Relaxed point defects in CaS (Fm-3m)

Each is one defect in a periodic cell, named by the atoms that it adds and removes. Nearby atoms may have rearranged, and its site needn't be the most stable one. Unless it was free, the lattice is the bulk crystal's, which may come from another functional.

Na in place of one Ca atom (Ca26NaS27, charge +1), relaxed in r2SCAN:
54
Lattice="-8.5439 0 8.5439 0 8.5439 8.5439 -8.5439 8.5439 0" pbc="T T T"
Ca -2.847 2.851 0.007
Na -0.349 0.005 0.35
Ca -5.685 2.883 2.808
S -5.692 5.752 2.791
Ca -11.346 8.544 2.809
S -2.846 2.854 2.851
Ca -0.002 2.851 2.852
Ca -8.546 5.695 2.85
Ca -5.752 8.544 2.944
S -8.528 8.544 2.959
Ca -13.96 8.544 5.423
S -5.635 2.873 5.638
Ca -11.348 5.663 5.69
S -8.514 5.689 5.71
Ca -5.675 5.688 5.68
S -2.787 5.752 5.698
S -11.297 8.544 5.704
Ca -8.51 8.545 5.708
S -5.685 8.544 5.689
Ca -11.348 11.426 5.69
S -8.513 11.4 5.71
Ca -8.478 2.888 5.783
Ca -2.938 8.545 5.76
Ca -8.477 14.2 5.783
S -14.962 8.545 7.929
Ca -5.779 2.887 8.481
S -5.705 5.688 8.519
S -11.459 5.761 8.538
Ca -11.277 8.544 8.521
S -8.538 8.544 8.545
Ca -5.704 8.545 8.514
S -2.957 8.545 8.535
S -11.459 11.328 8.538
S -5.705 11.401 8.519
Ca -5.779 14.202 8.481
S -8.586 2.932 8.589
Ca -8.553 5.688 8.559
Ca -8.553 11.4 8.559
Ca -11.389 14.239 8.552
S -8.584 14.152 8.589
Ca -8.514 8.545 11.287
S -5.698 8.545 11.303
S -14.236 11.337 11.335
Ca -11.384 5.704 11.39
S -11.39 8.545 11.397
Ca -11.384 11.385 11.39
Ca -14.229 14.206 11.352
S -11.39 14.234 11.394
S -8.532 5.76 11.463
S -8.532 11.329 11.463
S -11.331 11.338 14.241
Ca -14.218 11.401 14.223
S -14.178 14.215 14.182
S -7.934 8.541 14.955
